Relaxed surfaces of LaZn3Ge (Cmcm)

Miller indices refer to the conventional cell with roughly a = 6.0 Å, b = 10.4 Å, c = 5.9 Å. A slab's termination, or an adsorbate's site, needn't be the most stable one. Unless it was free, the lattice is the bulk crystal's, which may come from another functional.

A (110) slab (6 Ge, 6 La and 18 Zn atoms), relaxed in PBEsol:
30
Lattice="5.9449 0 0 0 6.002 0 0 0 30.042" pbc="T T F"
Zn 4.459 4.94 8.014
Zn 0.219 0.67 8.381
Zn 2.754 0.67 8.381
La 1.486 3.718 8.499
Ge 4.459 2.569 8.788
Ge 1.486 0.029 10.609
Zn 3.015 2.059 10.882
Zn 5.902 2.059 10.882
La 4.459 5.067 11.153
Zn 1.486 3.86 11.81
Zn 4.459 2.033 12.947
La 1.486 0.889 13.618
Zn 0 3.847 13.838
Zn 2.973 3.847 13.838
Ge 4.459 5.907 14.224
Ge 1.486 3.238 15.818
Zn 0 5.298 16.204
Zn 2.972 5.298 16.204
La 4.459 2.255 16.424
Zn 1.486 1.11 17.095
Zn 4.459 5.285 18.232
La 1.486 4.078 18.89
Zn 0.043 1.085 19.16
Zn 2.93 1.085 19.16
Ge 4.459 3.115 19.433
Ge 1.486 0.574 21.254
La 4.459 5.427 21.543
Zn 3.191 2.473 21.661
Zn 5.726 2.473 21.661
Zn 1.486 4.206 22.028

A (131) slab (8 Ge, 8 La and 24 Zn atoms), relaxed in PBEsol:
40
Lattice="8.4815 0 0 2.0097 8.2053 0 0 0 25.0519" pbc="T T F"
Zn 5.162 5.766 8.029
Ge 0.952 3.156 8.053
Zn 9.445 5.721 8.116
Zn 5.282 3.293 8.308
Zn 7.298 6.763 8.514
La 7.454 0.865 8.552
La 3.16 1.038 8.725
Ge 3.09 6.88 8.817
Zn 3.065 4.297 8.885
Zn 7.438 4.224 9.166
Zn 0.913 2.527 10.532
Zn 5.407 2.376 10.624
Ge 7.378 8.029 10.69
Zn 1.108 0.01 10.906
La 5.278 5.732 11.146
Zn 3.181 3.246 11.295
La 9.507 5.781 11.295
Ge 7.389 3.475 11.75
Zn 7.435 0.893 11.824
Zn 3.294 0.781 11.893
Zn 3.204 7.29 13.228
Zn 7.345 7.402 13.159
Ge 3.25 4.708 13.302
La 1.131 2.402 13.757
Zn 7.458 4.937 13.757
La 5.361 2.451 13.906
Zn 9.531 8.173 14.146
Ge 3.261 0.154 14.362
Zn 5.231 5.807 14.428
Zn 9.725 5.656 14.52
Zn 3.201 3.959 15.886
Ge 7.549 1.303 16.235
Zn 7.574 3.885 16.167
La 7.478 7.145 16.327
Zn 3.34 1.419 16.538
La 3.185 7.318 16.5
Zn 5.356 4.89 16.744
Zn 1.194 2.462 16.936
Zn 5.477 2.417 17.023
Ge 9.687 5.027 16.999

A (130) slab (8 Ge, 8 La and 24 Zn atoms), relaxed in PBEsol:
40
Lattice="5.9449 0 0 0 10.4504 0 0 0 26.8359" pbc="T T F"
Zn 1.486 5.755 7.993
Zn 0.029 3.715 8.213
Zn 2.944 3.715 8.213
La 1.486 9.175 8.353
Ge 1.486 1.741 8.611
Ge 4.459 8.711 8.97
Zn 3.061 6.708 9.674
Zn 5.856 6.708 9.674
La 4.459 1.32 9.766
Zn 4.459 4.682 9.907
Zn 1.486 0.672 10.855
Zn 3.054 9.151 11.142
Zn 5.864 9.151 11.142
La 1.486 4.042 11.166
Ge 1.486 7.201 11.661
Ge 4.459 3.437 12.079
Zn 0.024 1.476 12.726
Zn 2.948 1.476 12.726
La 4.459 6.586 12.746
Zn 4.459 9.959 13.028
Zn 1.486 5.962 13.807
Zn 2.997 3.995 14.11
Zn 5.921 3.995 14.11
La 1.486 9.335 14.09
Ge 1.486 2.034 14.757
Ge 4.459 8.72 15.175
La 4.459 1.428 15.67
Zn 0.081 6.77 15.694
Zn 2.891 6.77 15.694
Zn 4.459 4.798 15.981
Zn 1.486 0.788 16.929
La 1.486 4.15 17.07
Zn 0.089 9.212 17.162
Zn 2.884 9.212 17.162
Ge 1.486 7.21 17.866
Ge 4.459 3.73 18.225
La 4.459 6.746 18.483
Zn 3.001 1.755 18.623
Zn 5.916 1.755 18.623
Zn 4.459 10.166 18.843

A (110) slab (6 Ge, 6 La and 18 Zn atoms), relaxed in PBEsol:
30
Lattice="5.9449 0 0 0 6.002 0 0 0 29.8424" pbc="T T F"
Ge 1.486 0.432 7.861
Zn 3.077 2.284 8.383
Zn 5.84 2.284 8.383
La 4.459 5.345 8.378
Zn 1.486 4.204 8.908
Zn 4.459 1.939 10.426
La 1.486 0.825 11.043
Zn 0.046 3.821 10.962
Zn 2.927 3.821 10.962
Ge 4.459 5.773 11.567
Ge 1.486 3.333 13.034
La 4.459 2.309 13.637
Zn 2.986 5.314 13.598
Zn 5.932 5.314 13.598
Zn 1.486 1.196 14.264
Zn 4.459 4.996 15.578
Zn 0.013 0.878 16.244
Zn 2.959 0.878 16.244
La 1.486 3.882 16.205
Ge 4.459 2.859 16.809
Ge 1.486 0.418 18.275
La 4.459 5.367 18.799
Zn 3.018 2.371 18.88
Zn 5.899 2.371 18.88
Zn 1.486 4.253 19.416
Zn 4.459 1.988 20.935
La 1.486 0.847 21.464
Zn 0.104 3.908 21.459
Zn 2.868 3.908 21.459
Ge 4.459 5.76 21.982

A (101) slab (10 Ge, 10 La and 30 Zn atoms), relaxed in PBEsol:
50
Lattice="8.4815 0 0 0 10.3684 0 0 0 24.1767" pbc="T T F"
Zn 3.415 5.247 7.593
Zn 7.656 10.306 7.593
Zn 5.35 1.054 7.676
Zn 1.109 4.13 7.676
Ge 1.125 1.513 7.779
Ge 5.366 3.671 7.779
Zn 3.109 0.02 7.895
Zn 7.349 5.164 7.895
La 1.07 7.543 7.916
La 5.31 8.009 7.916
Zn 1.133 0.051 9.847
Zn 5.374 5.133 9.847
La 7.318 2.424 9.923
La 3.077 2.76 9.923
Zn 3.147 6.286 9.917
Zn 7.388 9.267 9.917
Ge 7.341 6.775 9.952
Ge 3.1 8.777 9.952
Zn 5.123 0 10.063
Zn 0.882 5.184 10.063
Zn 7.353 5.187 11.978
Zn 3.113 10.366 11.978
Zn 0.894 1.155 12.088
Ge 5.135 1.557 12.088
Ge 0.894 3.627 12.088
Zn 5.135 4.029 12.088
La 5.135 7.595 12.088
La 0.894 7.958 12.088
Zn 2.916 5.187 12.198
Zn 7.157 10.366 12.198
Zn 5.147 0 14.113
Zn 0.906 5.184 14.113
Ge 2.929 6.775 14.224
Ge 7.17 8.777 14.224
Zn 0.655 0.051 14.33
La 2.952 2.424 14.254
La 7.193 2.76 14.254
Zn 4.896 5.133 14.33
Zn 7.123 6.286 14.259
Zn 2.882 9.267 14.259
Zn 7.161 0.02 16.282
Zn 2.921 5.164 16.282
La 0.719 7.543 16.261
La 4.959 8.009 16.261
Ge 0.663 1.513 16.398
Ge 4.904 3.671 16.398
Zn 4.92 1.054 16.5
Zn 0.679 4.13 16.5
Zn 6.854 5.247 16.583
Zn 2.614 10.306 16.583

A (111) slab (6 Ge, 6 La and 18 Zn atoms), relaxed in PBEsol:
30
Lattice="6.002 0 0 3.0484 7.9147 0 0 0 27.3817" pbc="T T F"
La 1.107 0.881 8.11
Zn 4.025 2.188 8.72
Zn 7.085 7.657 8.902
Zn 5.377 5.934 8.975
Ge 6.05 3.528 9.254
Ge 3.142 6.687 10.058
Zn 2.116 2.627 10.361
Zn 3.973 4.31 10.575
Zn 2.197 0.136 10.862
La 5.109 1.358 11.666
La 6.946 5.223 11.848
Zn 3.836 6.479 12.544
Zn 2.121 2.307 12.852
Zn 3.901 4.027 13.098
Ge 5.876 7.813 13.312
Ge 6.033 3.15 14.069
Zn 8.008 6.936 14.284
Zn 0.738 0.741 14.53
Zn 2.071 4.484 14.838
La 4.963 5.74 15.534
La 3.752 1.69 15.716
Zn 6.664 2.912 16.52
Zn 7.936 6.653 16.807
Zn 0.743 0.421 17.02
Ge 2.765 4.275 17.324
Ge 5.859 7.435 18.128
Zn 6.533 5.029 18.407
Zn 4.824 3.306 18.48
Zn 4.835 0.86 18.662
La 1.752 2.167 19.272

A (112) slab (10 Ge, 10 La and 30 Zn atoms), relaxed in PBEsol:
50
Lattice="6.002 0 0 0.0949 12.0227 0 0 0 27.83" pbc="T T F"
Ge 5.903 9.935 7.921
Zn 5.286 0.278 8.342
La 3.967 3.334 8.287
Zn 2.203 6.324 8.265
Zn 2.025 8.769 8.425
Zn 0.992 1.947 8.889
Zn 0.878 4.383 9.139
La 5.174 7.236 9.316
Zn 3.902 10.257 9.326
Ge 3.077 0.701 9.575
Ge 2.956 5.254 10.495
Zn 5.17 1.724 10.741
Zn 2.257 7.708 10.75
La 0.989 10.78 10.764
Zn 5.133 4.214 10.988
Zn 4.049 9.211 11.622
La 2.131 2.603 11.923
Zn 3.889 11.709 11.864
Zn 0.892 5.659 11.954
Ge 0.184 8.093 12.209
Ge 5.806 0.75 13.027
Zn 5.191 3.194 13.309
La 3.914 6.222 13.336
Zn 2.204 9.19 13.344
Zn 2.039 11.677 13.587
Zn 1.01 4.623 14.243
Zn 3.764 1.084 14.521
Zn 0.845 7.11 14.486
La 5.137 10.078 14.494
Ge 3.15 3.528 14.803
Ge 2.864 8.207 15.621
La 0.822 1.674 15.907
Zn 2.157 10.641 15.876
Zn 5.161 4.591 15.966
Zn 5.002 7.089 16.208
Zn 3.823 0.063 16.842
Zn 3.786 2.553 17.089
La 2.059 5.52 17.066
Zn 0.791 8.592 17.08
Ge 0.092 11.046 17.335
Ge 5.879 3.577 18.255
Zn 5.149 6.043 18.504
La 3.877 9.064 18.514
Zn 2.17 11.918 18.691
Zn 1.962 2.33 18.941
Zn 1.024 7.531 19.405
La 4.989 0.943 19.543
Zn 3.67 4 19.488
Zn 0.846 9.976 19.565
Ge 3.148 6.365 19.909

A (023) slab (12 Ge, 12 La and 36 Zn atoms), relaxed in PBEsol with the first 24 atoms held:
60
Lattice="6.0493 0 0 3.0246 16.65 0 0 0 26.6872" pbc="T T F"
Zn 4.497 9.685 11.522
Zn 7.602 9.685 11.522
Ge 6.049 13.693 11.463
Ge 6.049 5.677 11.581
La 3.025 6.693 11.97
Zn 1.472 3.781 12.448
Zn 4.577 3.781 12.448
Zn 3.025 16.238 12.436
Zn 6.049 7.975 12.459
La 3.025 0.869 12.925
Ge 6.049 1.886 13.314
Ge 3.025 10.519 13.432
Zn 4.577 14.527 13.373
Zn 7.521 14.527 13.373
La 6.049 11.536 13.821
Zn 3.025 4.43 14.287
Zn 4.497 8.624 14.299
Zn 7.602 8.624 14.299
Zn 3.025 12.817 14.31
La 6.049 5.711 14.776
Zn 1.472 2.72 15.224
Zn 4.577 2.72 15.224
Ge 3.025 6.728 15.165
Ge 6.049 15.362 15.283
Ge 3.025 12.478 7.836
Zn 4.809 16.335 7.94
Zn 7.289 16.335 7.94
La 6.049 13.43 8.187
Zn 3.025 14.807 8.603
Zn 4.554 10.747 8.776
Zn 7.544 10.747 8.776
Zn 3.025 6.386 8.918
La 6.049 7.871 9.337
Zn 1.251 4.792 9.525
Zn 4.798 4.792 9.525
Ge 3.025 8.845 9.487
Ge 3.025 0.963 9.804
La 6.049 1.804 10.079
Zn 3.025 3.302 10.502
Zn 4.579 15.586 10.547
Zn 7.52 15.586 10.547
Zn 6.049 11.4 10.633
La 3.025 12.715 11.096
La 3.025 16.345 15.576
Zn 3.025 1.007 16.123
Zn 4.614 13.414 16.138
Zn 7.485 13.414 16.138
Zn 6.049 9.29 16.274
La 3.025 10.657 16.68
Ge 6.049 11.645 17.116
Zn 1.749 7.661 17.182
Zn 4.301 7.661 17.182
Ge 6.049 3.501 17.289
La 3.025 4.518 17.413
Zn 6.049 6.006 17.805
Zn 3.025 14.259 17.838
Zn 1.517 1.543 18.006
Zn 4.532 1.543 18.006
La 6.049 15.393 18.389
Ge 3.025 16.424 18.947

A (261) slab (16 Ge, 16 La and 48 Zn atoms), relaxed in PBEsol:
80
Lattice="10.4504 0 0 5.2525 12.2627 0 0 0 27.3173" pbc="T T F"
Zn 4.768 1.119 8.14
Zn 12.038 11.88 8.078
La 1.394 0.837 8.387
Ge 7.166 10.133 8.366
Zn 6.875 2.389 8.598
Ge 8.843 0.832 8.657
Zn 9.183 8.569 8.789
Zn 11.323 9.717 8.907
La 14.581 9.862 9.16
Zn 6.686 5.107 9.259
Zn 9.263 11.252 9.252
Zn 4.668 6.689 9.433
La 11.732 6.659 9.692
Ge 1.779 3.6 9.777
Zn 6.744 8.028 9.753
Zn 3.752 2.094 10.135
Ge 8.684 6.413 10.052
La 9.209 3.373 10.53
Zn 5.805 3.305 10.668
Zn 6.679 10.992 10.726
Zn 9.826 0.224 10.847
Zn 3.796 4.789 10.789
La 6.499 0.143 11.157
Ge 12.245 9.309 11.226
Zn 1.386 1.654 11.478
Ge 3.375 0.051 11.608
Zn 3.759 7.707 11.563
La 9.142 9.172 11.9
Zn 5.811 9.042 11.995
Zn 11.821 4.501 12.187
Zn 9.811 6.039 12.232
Zn 14.252 10.555 12.258
La 6.469 5.948 12.462
Ge 7.063 2.837 12.768
Zn 11.801 7.388 12.905
Zn 9.025 1.21 12.99
Ge 3.359 5.791 13.169
La 3.922 2.666 13.438
Zn 10.992 2.612 13.614
Zn 11.762 10.176 13.596
Zn 9.03 4.179 13.722
Zn 9.8 11.743 13.703
La 6.42 11.689 13.879
Ge 6.983 8.564 14.148
Zn 6.515 0.883 14.327
Zn 8.991 6.967 14.412
Ge 13.729 11.518 14.549
La 3.873 8.407 14.856
Zn 6.54 3.8 15.06
Zn 10.981 8.316 15.085
Zn 8.971 9.854 15.131
Zn 4.53 5.313 15.322
La 11.65 5.183 15.417
Ge 1.714 2.042 15.71
Zn 3.703 0.438 15.839
Zn 6.582 6.648 15.754
Ge 8.547 5.046 16.091
La 9.04 1.95 16.16
Zn 5.713 1.869 16.47
Zn 6.545 9.566 16.528
Zn 3.662 3.364 16.591
Zn 14.987 11.05 16.65
La 11.583 10.982 16.788
Zn 6.59 12.261 17.182
Ge 12.108 7.942 17.265
Ge 8.563 10.755 17.54
Zn 3.597 6.327 17.564
La 9.059 7.696 17.625
Zn 5.674 7.666 17.884
Zn 11.529 3.103 18.066
Zn 14.106 9.248 18.058
La 6.211 4.493 18.157
Zn 9.469 4.638 18.41
Zn 11.609 5.786 18.528
Ge 6.697 1.26 18.66
Zn 13.917 11.966 18.719
La 3.694 1.255 18.93
Ge 3.175 4.222 18.951
Zn 10.772 0.973 19.177
Zn 8.754 2.475 19.239

A (201) slab (8 Ge, 8 La and 24 Zn atoms), relaxed in PBEsol:
40
Lattice="8.4479 0 0 -2.0851 8.1865 0 0 0 26.3514" pbc="T T F"
Zn -1.964 7.795 8.164
Ge -0.797 5.674 8.312
Zn 6.541 3.489 8.537
La 3.613 0.302 8.598
Zn 1.628 5.374 8.849
Zn 6.844 1.073 9.108
Ge 0.977 1.408 9.695
Zn 2.643 3.25 9.716
La 4.6 5.888 9.801
Zn 4.958 2.692 10.353
Zn -0.641 7.066 10.477
Ge 5.447 0.319 11.149
Zn 1.754 6.623 11.121
La -0.311 3.843 11.193
Zn 7.974 0.411 11.597
Zn 2.7 4.47 11.98
Ge 5.231 4.375 12.407
La 2.657 1.153 12.468
Zn 6.697 6.405 12.596
Zn 5.892 1.986 13.019
Zn 0.619 6.085 13.332
Zn -0.186 1.667 13.756
Ge 1.279 3.696 13.945
La 3.853 6.919 13.883
Zn 3.811 3.601 14.371
Zn -1.464 7.66 14.755
Zn 4.757 1.448 15.231
La 6.822 4.228 15.158
Ge 1.064 7.753 15.202
Zn 7.152 1.006 15.874
Zn 1.553 5.379 15.998
La 1.91 2.183 16.55
Zn 3.868 4.821 16.635
Ge 5.534 6.664 16.656
Zn -0.333 6.998 17.243
Zn 4.882 2.698 17.503
Zn -0.03 4.582 17.814
La 2.898 7.769 17.753
Ge 7.307 2.397 18.04
Zn 0.027 0.277 18.187

A (241) slab (12 Ge, 12 La and 36 Zn atoms), relaxed in PBEsol:
60
Lattice="8.4479 0 0 2.2466 11.8113 0 0 0 26.9006" pbc="T T F"
Zn 9.098 8.887 8.09
Zn 6.7 8.354 8.519
Ge 9.567 11.259 8.465
La 3.924 9.755 8.579
Zn 7.091 10.838 8.625
Zn 2.104 7.111 8.865
Zn 1.591 4.746 9.024
Ge 7.548 4.16 9.139
La 4.85 5.62 9.32
Zn 2.876 0.714 9.522
Zn 8.108 6.577 9.654
Ge 3.2 3.114 10.102
La 5.992 1.653 10.227
Zn 0.426 0.15 10.272
Zn 0.703 2.655 10.408
Zn 5.792 8.333 10.833
Ge 3.302 7.793 10.986
Zn 6.128 10.76 10.997
La 9.062 9.341 11.18
Zn 6.917 4.537 11.585
Zn 3.778 10.202 11.734
Zn 4.511 3.907 12.04
La 1.647 5.379 12.122
Ge 7.345 6.948 12.232
Zn 4.855 6.357 12.514
Zn 7.892 0.308 12.579
La 2.564 1.311 12.774
Zn 8.171 2.772 12.813
Ge 7.635 11.617 12.771
Zn 5.779 2.266 13.426
Zn 2.763 8.203 13.474
Zn 8.819 7.697 14.087
La 5.978 9.158 14.127
Ge 3.154 10.663 14.129
Zn 9.098 10.161 14.322
Zn 3.687 4.113 14.386
Ge 1.197 3.521 14.669
La 6.895 5.09 14.779
Zn 4.031 6.562 14.861
Zn 4.764 0.267 15.166
Zn 1.625 5.932 15.315
La 7.928 1.128 15.721
Ge 5.24 2.676 15.914
Zn 4.66 11.52 15.903
Zn 2.75 2.136 16.068
Zn 7.839 7.815 16.492
Zn 8.116 10.319 16.629
La 2.55 8.816 16.673
Ge 5.342 7.356 16.798
Zn 8.881 3.893 17.247
Zn 5.665 9.755 17.379
La 3.692 4.849 17.581
Ge 9.442 6.31 17.761
Zn 6.951 5.723 17.877
Zn 6.438 3.358 18.035
La 4.618 0.714 18.322
Zn 3.697 11.443 18.276
Zn 1.842 2.115 18.382
Ge 9.669 11.022 18.436
Zn 7.891 1.582 18.811
